Relaxed structures: P63/mmc Ta4AlC3(0001) on Im-3m W(110)

5 cells of Ta4AlC3(0001) on 6 of W(110), with [1-100] along [1-1-1]; the film is strained by +1.3% and −0.8% in the plane and −0.1% along its normal. The learned potential PET-MAD placed the film on the substrate, for up to three pairs of terminations. DFT then relaxed up to 6 Å on each side of the interface, with the rest of the substrate held and the rest of the film rigid, and the same atoms of each slab alone.

The interface (5 Al, 15 C, 20 Ta and 36 W atoms), relaxed in r2SCAN+rVV10:
76
Lattice="5.4713 0 0 -2.7356 7.7376 0 0 0 38.4" pbc="T T F"
W 0.913 1.292 7.551
W 3.648 1.292 7.551
W 0.001 3.872 7.551
W 2.737 3.872 7.551
W -0.911 6.451 7.551
W 1.825 6.451 7.551
W 0.001 0.001 9.702
W 2.737 0.001 9.702
W -0.911 2.58 9.702
W 1.825 2.58 9.702
W -1.823 5.16 9.702
W 0.913 5.16 9.702
W 0.912 1.29 11.93
W 3.648 1.29 11.93
W 0 3.869 11.93
W 2.736 3.869 11.93
W -0.912 6.448 11.93
W 1.824 6.448 11.93
W 1.823 2.576 14.16
W 4.559 2.576 14.163
W -1.824 5.157 14.157
W 0.909 5.158 14.167
W -0.001 7.736 14.156
W 2.734 7.732 14.164
W 0.928 1.276 16.391
W 3.654 1.278 16.395
W -0.01 3.866 16.39
W 2.73 3.866 16.394
W -0.924 6.447 16.403
W 1.818 6.444 16.39
W -0.882 2.497 18.596
W 1.887 2.647 18.627
W 3.571 5.12 18.638
W 0.822 5.157 18.618
W -2.682 7.731 18.635
W 0.012 7.729 18.631
Ta -1.116 6.403 21.046
Ta 4.295 0.227 21.119
Ta 1.512 1.656 21.081
Ta -1.171 3.379 21.11
Ta 1.68 4.82 21.133
C 2.491 0.198 22.341
C -0.264 1.771 22.312
C 2.492 3.257 22.306
C -0.193 4.864 22.306
C 2.513 6.416 22.287
Ta 0.678 0.2 23.586
Ta 3.408 1.767 23.571
Ta 0.678 3.289 23.577
Ta 3.433 4.866 23.597
Ta 0.686 6.392 23.58
C 4.342 0.207 24.925
C 1.6 1.753 24.926
C -1.133 3.304 24.922
C 1.606 4.847 24.92
C -1.137 6.396 24.924
Ta 2.52 0.205 26.239
Ta -0.216 1.753 26.239
Ta 2.52 3.301 26.239
Ta -0.216 4.848 26.239
Ta 2.52 6.396 26.239
C 0.7 0.207 27.523
C 3.435 1.755 27.523
C 0.7 3.302 27.523
C 3.435 4.85 27.523
C 0.7 6.397 27.523
Ta 4.354 0.209 28.711
Ta 1.618 1.757 28.711
Ta -1.118 3.304 28.711
Ta 1.618 4.852 28.711
Ta -1.118 6.399 28.711
Al 2.547 0.204 30.899
Al -0.189 1.752 30.899
Al 2.547 3.299 30.899
Al -0.189 4.847 30.899
Al 2.547 6.394 30.899

The strained slab of P63/mmc Ta4AlC3(0001) alone (5 Al, 15 C and 20 Ta atoms), relaxed in r2SCAN+rVV10:
40
Lattice="5.4713 0 0 -2.7356 7.7376 0 0 0 23.04" pbc="T T F"
Ta 4.327 0.178 6.638
Ta 1.592 1.726 6.638
Ta -1.144 3.273 6.638
Ta 1.592 4.821 6.638
Ta -1.144 6.368 6.638
C 2.505 0.176 7.797
C -0.231 1.724 7.797
C 2.505 3.271 7.796
C -0.231 4.819 7.796
C 2.505 6.366 7.797
Ta 0.688 0.175 9.093
Ta 3.423 1.722 9.093
Ta 0.688 3.269 9.093
Ta 3.423 4.817 9.093
Ta 0.688 6.364 9.093
C 4.338 0.173 10.432
C 1.602 1.721 10.432
C -1.134 3.268 10.432
C 1.602 4.816 10.432
C -1.134 6.363 10.432
Ta 2.518 0.172 11.749
Ta -0.218 1.719 11.749
Ta 2.518 3.267 11.749
Ta -0.218 4.814 11.749
Ta 2.518 6.362 11.749
C 0.697 0.173 13.033
C 3.433 1.721 13.033
C 0.697 3.268 13.033
C 3.433 4.816 13.033
C 0.697 6.363 13.033
Ta 4.351 0.175 14.22
Ta 1.616 1.723 14.22
Ta -1.12 3.27 14.22
Ta 1.616 4.818 14.22
Ta -1.12 6.365 14.22
Al 2.545 0.171 16.409
Al -0.191 1.718 16.409
Al 2.545 3.266 16.409
Al -0.191 4.813 16.409
Al 2.545 6.361 16.409
